Relaxed surfaces of TmAgW2O8 (P2/c)

Miller indices refer to the conventional cell with roughly a = 5.1 Å, b = 6.0 Å, c = 11.1 Å, beta = 115.0°. A slab's termination, or an adsorbate's site, needn't be the most stable one. Unless it was free, the lattice is the bulk crystal's, which may come from another functional.

A (100) slab (6 Ag, 48 O, 6 Tm and 12 W atoms), relaxed in r2SCAN:
72
Lattice="5.9253 0 0 0 11.1753 0 0 0 29.1872" pbc="T T F"
Ag 1.087 8.05 7.946
O 0.978 2.784 8.346
O 4.851 8.309 8.257
O 3.057 5.149 8.391
O 2.734 10.657 8.409
O 0.272 5.611 8.675
O 5.555 11.059 8.721
W 1.538 4.368 8.96
W 4.251 9.891 8.978
O 3.277 2.263 9.449
O 2.664 7.922 9.458
Tm 1.405 0.946 9.634
Tm 4.388 6.406 9.666
O 1.781 4.174 10.696
O 4.574 4.401 10.727
O 4.055 9.719 10.731
O 1.307 10.036 10.776
O 5.498 1.755 10.955
W 4.01 2.728 11.015
O 0.468 7.401 11.005
W 1.919 8.406 11.106
O 2.41 1.48 11.611
O 3.5 7.086 11.633
Ag 0.923 5.379 12.327
Ag 4.982 10.966 12.329
O 3.643 2.998 12.95
O 2.285 8.631 12.992
O 0.692 3.125 13.403
O 5.236 8.711 13.424
W 1.93 1.85 13.469
W 4.01 7.427 13.488
O 0.869 0.392 13.618
O 5.057 5.967 13.627
O 3.431 0.236 13.992
O 2.478 5.848 13.973
Tm 4.78 3.959 14.563
Tm 1.145 9.615 14.624
O 2.494 2.163 15.195
O 3.448 7.726 15.214
O 5.057 2.006 15.569
O 0.869 7.607 15.56
W 3.996 0.549 15.719
W 1.915 6.146 15.7
O 0.69 4.863 15.764
O 5.233 10.449 15.784
O 3.64 4.943 16.195
O 2.282 10.576 16.237
Ag 0.943 2.608 16.858
Ag 5.002 8.195 16.86
O 3.516 0.918 17.576
O 2.425 6.487 17.554
W 4.006 5.168 18.081
O 0.428 0.643 18.232
O 5.457 6.172 18.182
W 1.916 10.846 18.173
O 4.619 3.538 18.411
O 1.87 3.855 18.456
O 1.351 9.173 18.46
O 4.144 9.399 18.491
Tm 1.537 7.168 19.521
Tm 4.521 1.452 19.553
O 2.648 0.135 19.738
O 3.262 5.651 19.729
W 1.674 3.682 20.209
W 4.387 9.206 20.227
O 0.371 2.515 20.466
O 5.654 7.962 20.513
O 3.191 2.917 20.779
O 2.869 8.425 20.796
O 4.947 10.79 20.841
O 1.074 5.265 20.93
Ag 4.838 5.523 21.242

A (100) slab (6 Ag, 48 O, 6 Tm and 12 W atoms), relaxed in r2SCAN with the first 30 atoms held:
72
Lattice="5.9253 0 0 0 11.1753 0 0 0 30.6149" pbc="T T F"
O 2.346 1.571 12.279
O 3.579 7.159 12.279
Ag 1.121 5.09 12.993
Ag 4.805 10.678 12.993
O 3.579 3.022 13.707
O 2.346 8.609 13.707
W 1.927 1.82 14.201
O 0.669 3.064 14.178
W 3.998 7.407 14.201
O 5.257 8.651 14.178
O 0.919 0.347 14.268
O 5.006 5.935 14.268
O 3.48 0.312 14.674
O 2.445 5.9 14.674
Tm 4.771 3.993 15.307
Tm 1.154 9.581 15.307
O 2.445 2.087 15.941
O 3.48 7.674 15.941
O 5.006 2.051 16.347
O 0.919 7.639 16.347
W 3.998 0.579 16.414
O 0.669 4.923 16.437
W 1.927 6.166 16.414
O 5.257 10.51 16.437
O 3.579 4.964 16.908
O 2.346 10.552 16.908
Ag 1.121 2.896 17.622
Ag 4.805 8.484 17.622
O 3.579 0.828 18.336
O 2.346 6.415 18.336
Ag 4.904 2.462 8.664
O 1.146 2.717 8.808
O 4.911 8.3 8.905
O 3.216 5.063 9.033
O 2.893 10.694 8.997
O 0.359 5.475 9.345
O 5.721 11.142 9.265
W 1.676 4.309 9.542
W 4.428 9.911 9.508
O 3.318 2.214 10.116
O 2.609 7.759 10.142
Tm 1.576 0.754 10.312
Tm 4.529 6.516 10.315
O 4.212 9.659 11.229
O 1.872 4.045 11.277
O 4.586 4.398 11.45
O 1.427 9.963 11.409
O 0.467 7.297 11.717
W 1.95 8.273 11.725
O 5.402 1.734 11.77
W 3.973 2.758 11.782
O 0.523 0.664 18.845
W 1.953 10.816 18.833
W 3.975 5.301 18.89
O 5.458 6.277 18.898
O 4.498 3.61 19.206
O 1.339 9.176 19.165
O 4.053 9.529 19.338
O 1.713 3.915 19.386
Tm 4.349 1.645 20.303
Tm 1.396 7.058 20.299
O 2.608 0.184 20.499
O 3.316 5.815 20.473
W 1.497 3.663 21.107
W 4.249 9.264 21.073
O 0.204 2.432 21.35
O 5.567 8.099 21.27
O 3.032 2.879 21.618
O 2.709 8.511 21.582
O 1.014 5.274 21.71
O 4.779 10.857 21.807
Ag 1.021 11.111 21.95

A (100) slab (10 Ag, 80 O, 10 Tm and 20 W atoms), relaxed in r2SCAN with the first 46 atoms held:
120
Lattice="5.9253 0 0 0 11.1753 0 0 0 38.4454" pbc="T T F"
O 2.445 2.087 15.227
O 3.48 7.674 15.227
O 5.006 2.051 15.633
O 0.919 7.639 15.633
W 3.998 0.579 15.7
O 0.669 4.923 15.723
W 1.927 6.166 15.7
O 5.257 10.51 15.723
O 3.579 4.964 16.194
O 2.346 10.552 16.194
Ag 1.121 2.896 16.908
Ag 4.805 8.484 16.908
O 3.579 0.828 17.622
O 2.346 6.415 17.622
O 0.669 0.869 18.093
W 3.998 5.213 18.116
O 5.257 6.457 18.093
W 1.927 10.801 18.116
O 5.006 3.741 18.183
O 0.919 9.328 18.183
O 2.445 3.705 18.589
O 3.48 9.293 18.589
Tm 4.771 1.799 19.223
Tm 1.154 7.386 19.223
O 3.48 5.48 19.857
O 2.445 11.068 19.857
W 1.927 3.972 20.329
O 0.919 5.445 20.262
W 3.998 9.56 20.329
O 5.006 11.032 20.262
O 0.669 2.728 20.352
O 5.257 8.316 20.352
O 3.579 2.77 20.823
O 2.346 8.358 20.823
Ag 1.121 0.702 21.537
Ag 4.805 6.289 21.537
O 2.346 4.221 22.251
O 3.579 9.809 22.251
W 3.998 3.019 22.745
O 5.257 4.263 22.723
W 1.927 8.606 22.745
O 0.669 9.85 22.723
O 5.006 1.546 22.812
O 0.919 7.134 22.812
O 2.445 1.511 23.218
O 3.48 7.099 23.218
Ag 1.082 8.072 7.95
O 4.846 8.322 8.248
O 0.982 2.789 8.343
O 3.059 5.155 8.391
O 2.734 10.673 8.414
O 0.272 5.614 8.674
O 5.554 11.069 8.733
W 1.541 4.372 8.958
W 4.249 9.901 8.978
O 3.28 2.283 9.461
O 2.662 7.931 9.452
Tm 1.406 0.96 9.641
Tm 4.389 6.413 9.661
O 1.778 4.178 10.695
O 4.566 4.42 10.743
O 4.053 9.713 10.73
O 1.313 10.045 10.781
O 5.493 1.779 10.969
W 4.002 2.747 11.032
O 0.474 7.412 11.006
W 1.926 8.414 11.105
O 2.406 1.496 11.612
O 3.501 7.093 11.624
Ag 0.919 5.368 12.323
Ag 4.997 10.963 12.306
O 3.626 3.014 12.976
O 2.293 8.634 12.997
O 0.683 3.114 13.434
O 5.236 8.701 13.433
W 1.925 1.843 13.473
W 4.008 7.416 13.482
O 0.887 0.37 13.587
O 5.051 5.956 13.598
O 3.478 0.288 13.956
O 2.456 5.878 13.953
Tm 4.77 3.988 14.595
Tm 1.13 9.601 14.618
Tm 4.796 10.76 23.827
Tm 1.156 5.197 23.85
O 3.469 3.307 24.492
O 2.447 8.897 24.489
O 0.874 3.229 24.848
O 5.038 8.815 24.858
O 0.689 0.484 25.012
W 1.918 1.769 24.964
O 5.242 6.071 25.011
W 4 7.342 24.973
O 3.632 0.551 25.448
O 2.3 6.171 25.469
Ag 5.007 3.817 26.123
Ag 0.929 9.397 26.14
O 2.424 2.092 26.821
O 3.519 7.689 26.834
W 3.999 0.771 27.34
O 5.451 1.773 27.439
W 1.923 6.439 27.413
O 0.433 7.407 27.476
O 1.359 4.765 27.703
O 4.613 10.315 27.664
O 1.872 10.647 27.716
O 4.147 5.007 27.751
Tm 1.536 2.772 28.784
Tm 4.519 8.225 28.804
O 3.264 1.254 28.993
O 2.646 6.902 28.985
W 4.384 4.813 29.487
W 1.676 10.459 29.468
O 0.371 9.291 29.713
O 5.653 3.571 29.772
O 3.192 9.687 30.031
O 2.866 4.03 30.054
O 4.944 6.396 30.102
O 1.079 0.863 30.198
Ag 4.844 1.113 30.496
